Relaxed point defects in CsSbTeO6 (Imma)

Each is one defect in a periodic cell, named by the atoms that it adds and removes. Nearby atoms may have rearranged, and its site needn't be the most stable one. Unless it was free, the lattice is the bulk crystal's, which may come from another functional.

One O vacancy (Cs8O47Sb8Te8), relaxed in r2SCAN:
71
Lattice="7.2106 7.2561 0 14.4213 0 0 14.4213 14.5121 -10.246" pbc="T T T"
Te 28.852 14.547 -10.194
Te 28.838 21.758 -10.241
O 21.539 19.889 -9.522
O 28.874 19.935 -9.544
O 27.23 14.925 -9.064
O 30.222 17.642 -9.078
O 20.131 17.685 -9.064
O 20.215 14.829 -8.989
Cs 25.177 19.896 -9.044
Cs 32.417 19.956 -8.999
O 22.968 14.868 -8.937
O 22.922 17.771 -8.929
O 27.464 17.815 -8.946
O 17.925 16.192 -8.482
O 25.141 16.431 -8.422
Sb 19.776 16.295 -7.728
Sb 23.367 16.337 -7.653
Sb 26.953 16.308 -7.742
Sb 30.637 16.422 -7.605
O 28.82 16.129 -7.069
O 21.556 16.341 -6.924
O 12.053 10.513 -6.485
O 16.602 14.845 -6.473
O 19.423 10.471 -6.377
O 23.751 10.583 -6.351
Cs 14.34 12.655 -6.369
Cs 21.555 12.766 -6.398
O 19.365 14.879 -6.414
O 26.567 14.88 -6.402
O 16.605 10.509 -6.337
O 23.811 14.904 -6.348
O 18.034 12.683 -5.867
O 25.192 12.708 -5.824
Te 17.991 14.492 -5.161
Te 18.009 7.267 -5.113
Te 18.028 10.878 -5.123
Te 25.21 10.908 -5.115
O 10.722 9.07 -4.495
O 18.043 9.073 -4.401
O 9.388 6.858 -3.947
O 12.176 6.921 -3.898
O 19.412 6.868 -3.881
Cs 21.603 9.054 -3.862
O 12.201 11.248 -3.904
O 19.433 11.287 -3.901
O 16.641 6.905 -3.84
Cs 14.441 9.089 -3.814
O 16.669 11.249 -3.84
O 23.843 11.257 -3.845
O 7.205 5.396 -3.331
O 14.421 5.477 -3.31
Sb 5.423 5.443 -2.556
Sb 9.002 5.446 -2.559
Sb 12.61 5.481 -2.59
Sb 16.22 5.458 -2.549
O 10.82 5.487 -1.858
O 18.035 5.434 -1.83
Cs 10.804 9.095 -1.351
Cs 10.846 1.791 -1.26
O 5.823 3.948 -1.316
O 15.782 4.018 -1.269
O 8.623 6.887 -1.311
O 13.052 6.919 -1.284
O 20.302 6.868 -1.259
O 8.596 4.011 -1.224
O 12.966 4.088 -1.239
O 15.826 6.889 -1.23
O 14.277 1.893 -0.802
O 7.233 1.802 -0.686
Te 7.172 3.62 0
Te 14.366 3.625 -0.045
